Relaxed structures from a DFT study of these cases:
- bulk polar (Pca21) Hf0.5Zr0.5O2; ordered alloy, stress-free
- bulk fcc Rh; stress-free
- a shorted capacitor of polar (Pca21) Hf0.5Zr0.5O2 (001) between Rh(110) electrodes; 8 cation planes thick, ordered alloy, fcc Rh strained to fit the film, abrupt single-domain model

They can include metastable forms, forms that only their symmetry keeps from distorting, and reference structures, such as a clean host or a free molecule. Many lattices were held, and may come from another functional. Learned potentials proposed many of the starting structures, and made any amorphous part.

A periodic stack of film and electrode (24 Hf, 95 O, 56 Rh and 24 Zr atoms), relaxed in r2SCAN+rVV10 with its third lattice vector free:
199
Lattice="5.2453 0 0 0.0046 15.1053 0 -1.9108 0.2096 30.6516" pbc="T T T"
Zr 2.441 12.79 0.046
Hf 5.07 14.948 0.03
Hf 5.062 9.886 0.077
O 3.333 0.953 0.621
O 0.718 1.618 0.568
O 3.352 5.948 0.551
O 0.698 6.61 0.642
O 3.314 10.999 0.641
O 0.678 11.669 0.663
O 4.025 3.574 1.137
O 1.377 3.999 1.141
O 3.992 8.586 1.302
O 1.359 9.002 1.298
O 4.002 13.668 1.307
O 1.352 14.085 1.306
Hf 0.168 2.613 2.417
Zr 2.79 4.986 2.417
Hf 0.178 7.617 2.511
Zr 2.786 10.017 2.522
Hf 0.167 12.669 2.522
Zr 2.802 15.076 2.523
O 1.914 1.669 3.143
O 4.576 0.929 3.175
O 4.543 5.938 3.174
O 1.94 6.669 3.164
O 4.566 10.969 3.205
O 1.937 11.732 3.181
O 3.848 3.589 3.688
O 1.203 3.995 3.696
O 3.865 8.617 3.781
O 1.221 9.014 3.78
O 3.87 13.668 3.778
O 1.226 14.065 3.779
Zr 2.449 2.63 4.993
Hf -0.176 4.939 4.989
Zr 2.455 7.642 5.038
Hf -0.171 9.968 5.041
Zr 2.46 12.69 5.045
Hf -0.161 15.024 5.028
O 3.299 0.895 5.661
O 0.69 1.629 5.71
O 3.314 5.915 5.687
O 0.672 6.648 5.702
O 3.306 10.949 5.694
O 0.676 11.694 5.71
O 4.023 3.574 6.257
O 1.378 3.993 6.262
O 4.019 8.605 6.304
O 1.375 9.011 6.298
O 4.027 13.66 6.289
O 1.38 14.059 6.287
Hf 0.175 2.632 7.533
Zr 2.795 4.963 7.546
Hf 0.167 12.684 7.542
Zr 2.789 15.048 7.545
Hf 0.17 7.644 7.555
Zr 2.792 9.986 7.563
O 4.573 0.917 8.208
O 1.929 1.66 8.227
O 4.566 5.935 8.237
O 1.941 6.685 8.209
O 4.567 10.971 8.233
O 1.943 11.725 8.192
O 3.867 3.58 8.808
O 1.223 3.997 8.821
O 3.867 8.606 8.825
O 1.221 9.021 8.822
O 3.866 13.662 8.796
O 1.226 14.062 8.79
Hf -0.154 15.028 10.039
Zr 2.447 2.636 10.092
Hf -0.178 4.952 10.084
Zr 2.44 7.644 10.098
Hf -0.184 9.967 10.079
Zr 2.462 12.667 10.053
O 3.306 0.881 10.679
O 3.285 5.895 10.722
O 0.653 6.681 10.742
O 3.287 10.932 10.706
O 0.656 11.709 10.704
O 0.681 1.622 10.791
O 4.035 13.663 11.313
O 1.378 14.053 11.295
O 4.022 3.569 11.358
O 1.366 4.006 11.374
O 3.998 8.6 11.358
O 1.355 9.038 11.352
Hf 0.176 12.65 12.542
Zr 2.785 15.048 12.512
Hf 0.195 2.64 12.626
Zr 2.806 4.999 12.625
Hf 0.175 7.673 12.614
Zr 2.793 9.999 12.616
O 1.984 11.79 13.134
O 2.021 1.713 13.189
O -0.628 5.903 13.218
O 1.98 6.767 13.169
O -0.636 10.917 13.173
O -0.709 0.914 13.281
O 3.854 13.658 13.835
O 1.251 14.087 13.816
O 3.929 3.576 13.893
O 1.267 4.037 13.943
O 3.882 8.597 13.902
O 1.235 9.074 13.898
Hf -0.188 14.938 15.017
Zr 2.469 2.681 15.106
Hf -0.214 5.04 15.145
Hf -0.23 9.966 15.127
Zr 2.396 12.698 15.083
Zr 2.397 7.683 15.15
O 0.81 1.572 15.436
O 3.116 5.816 15.513
O 3.182 10.894 15.483
O 0.553 11.818 15.506
O 0.53 6.842 15.574
O 3.739 1.086 16.199
O 3.902 3.638 16.42
O 3.922 13.668 16.372
O 1.276 14.185 16.4
O 1.219 3.922 16.511
O 3.867 8.587 16.482
O 1.25 9.109 16.461
Hf -0.029 2.301 17.216
Zr 2.742 5.021 17.545
Zr 2.719 10.194 17.517
Hf 0.126 12.616 17.486
Hf 0.132 7.718 17.644
O -0.665 5.874 17.717
Zr 2.771 14.908 17.719
O 1.743 1.522 17.818
O 1.934 6.832 17.85
O -0.557 10.751 17.778
O 2.092 12.155 17.776
Rh -0.848 2.142 19.679
Rh 1.792 2.194 19.732
Rh -0.75 9.692 19.651
Rh 1.835 13.363 19.659
Rh -0.811 13.569 19.725
Rh -0.786 5.939 19.803
Rh 1.811 5.999 19.817
Rh 1.815 9.658 19.823
Rh 0.491 0.264 20.987
Rh 3.109 0.27 21.021
Rh 0.484 4.038 21.009
Rh 3.115 4.022 20.989
Rh 0.502 11.576 21.034
Rh 3.146 11.598 21.023
Rh 0.497 7.86 21.096
Rh 3.14 7.856 21.07
Rh 1.808 13.471 22.344
Rh -0.821 2.16 22.422
Rh 1.798 2.157 22.355
Rh -0.814 5.937 22.372
Rh 1.811 5.93 22.391
Rh -0.807 9.736 22.379
Rh -0.809 13.506 22.409
Rh 1.823 9.713 22.488
Rh 0.506 0.271 23.724
Rh 3.117 0.269 23.742
Rh 0.498 4.042 23.727
Rh 3.12 4.058 23.719
Rh 0.499 7.802 23.782
Rh 3.129 7.81 23.774
Rh 0.504 11.62 23.758
Rh 3.124 11.615 23.752
Rh -0.817 2.138 25.093
Rh 1.803 2.144 25.091
Rh -0.809 5.934 25.124
Rh 1.813 5.935 25.122
Rh -0.811 9.673 25.109
Rh 1.813 9.665 25.139
Rh -0.807 13.54 25.119
Rh 1.813 13.548 25.109
Rh 0.496 4.028 26.382
Rh 3.119 4.057 26.375
Rh 0.5 11.593 26.416
Rh 3.122 11.62 26.409
Rh 0.493 0.373 26.57
Rh 3.113 0.392 26.596
Rh 0.504 7.7 26.615
Rh 3.128 7.721 26.591
Rh -0.806 9.762 27.67
Rh 1.811 9.776 27.698
Rh -0.815 13.45 27.676
Rh 1.816 13.454 27.668
Rh -0.831 2.315 27.852
Rh 1.829 2.327 27.88
Rh -0.804 5.747 27.901
Rh 1.786 5.755 27.883
O -0.836 4.006 29.205
O 1.793 4.053 29.204
O 1.832 9.022 29.505
O -0.795 9.12 29.512
O 1.839 14.042 29.524
O -0.795 14.135 29.511
Zr 0.553 2.887 30.521
Hf 3.176 5.103 30.534
Zr 0.529 7.931 30.624
